Relaxed crystal structures

CoGa2Ge (P42/mnm), relaxed in r2SCAN:
{"group": "P4_2/mnm", "cell": {"a": 6.113, "c": 6.658}, "sites": [["Co", "4f", 0.3386, 0.3386, 0], ["Ge", "4c", 0, 0.5, 0], ["Ga", "8j", 0.1537, 0.1537, 0.2626]]}

Co2Ga5Ge (Pnnm), relaxed in r2SCAN:
{"group": "Pnnm", "cell": {"a": 6.034, "b": 6.222, "c": 6.579}, "sites": [["Co", "4g", 0.3411, 0.3416, 0], ["Ge", "2c", 0, 0.5, 0], ["Ga", "2d", 0.5, 0, 0], ["Ga", "8h", 0.1517, 0.1548, 0.2603]]}

Co2Ge3S3 (R-3), relaxed in r2SCAN:
{"group": "R-3", "cell": {"a": 11.407, "c": 6.897}, "sites": [["Co", "3b", 0, 0, 0.5], ["Co", "9d", 0.5, 0, 0.5], ["Ge", "18f", 0.1569, 0.985, 0.3233], ["S", "18f", 0.0643, 0.786, 0.1255]]}

Co4Ge2P7S3 (P1), relaxed in r2SCAN:
{"group": "P1", "cell": {"a": 6.785, "b": 6.777, "c": 6.798, "alpha": 108.67, "beta": 109.99, "gamma": 110.03}, "sites": [["Co", "1a", 0.5, 0.5, 0.5], ["Co", "1a", -0.0091, -0.0247, 0.4769], ["Co", "1a", -0.0263, 0.4895, -0.0119], ["Co", "1a", 0.4937, -0.0118, -0.0284], ["Ge", "1a", 0.4746, 0.1335, 0.3203], ["Ge", "1a", 0.3222, 0.4657, 0.1258], ["S", "1a", 0.7903, 0.1269, 0.6429], ["S", "1a", 0.6405, 0.7817, 0.1174], ["S", "1a", 0.1206, 0.665, 0.7986], ["P", "1a", 0.1863, 0.8265, 0.3322], ["P", "1a", 0.4945, 0.8354, 0.6311], ["P", "1a", 0.3372, 0.1827, 0.8253], ["P", "1a", 0.6313, 0.4899, 0.8335], ["P", "1a", 0.1285, 0.285, 0.414], ["P", "1a", 0.8451, 0.329, 0.1867], ["P", "1a", 0.843, 0.6358, 0.4987]]}

CoZnGe2 (P42/mnm), relaxed in r2SCAN:
{"group": "P4_2/mnm", "cell": {"a": 6.345, "c": 6.19}, "sites": [["Co", "4f", 0.3439, 0.3439, 0], ["Zn", "4c", 0, 0.5, 0], ["Ge", "8j", 0.1468, 0.1468, 0.2546]]}

Co2Ga5Ge (C2/m), relaxed in r2SCAN:
{"group": "C2/m", "cell": {"a": 8.683, "b": 8.799, "c": 6.444, "beta": 89.33}, "sites": [["Co", "4i", 0.3405, 0, 0.0126], ["Co", "4h", 0, 0.1552, 0.5], ["Ga", "4e", 0.25, 0.25, 0], ["Ga", "4f", 0.25, 0.25, 0.5], ["Ge", "4i", 0.1351, 0, 0.2461], ["Ga", "4i", 0.167, 0, 0.7306], ["Ga", "8j", -0.0023, 0.3493, 0.7565]]}

CoGeP (F-43m), relaxed in r2SCAN:
{"group": "F-43m", "cell": {"a": 5.48}, "sites": [["Co", "4a", 0, 0, 0], ["Ge", "4c", 0.25, 0.25, 0.25], ["P", "4d", 0.75, 0.75, 0.75]]}

Co2ZnGa4Ge (C2/m), relaxed in r2SCAN:
{"group": "C2/m", "cell": {"a": 8.812, "b": 8.804, "c": 6.254, "beta": 88.62}, "sites": [["Co", "4i", 0.3407, 0, 0.0045], ["Co", "4h", 0, 0.15, 0.5], ["Ga", "4e", 0.25, 0.25, 0], ["Zn", "4f", 0.25, 0.25, 0.5], ["Ge", "4i", 0.1563, 0, 0.2733], ["Ga", "4i", 0.1541, 0, 0.7409], ["Ga", "8j", -0.0007, 0.351, 0.7465]]}
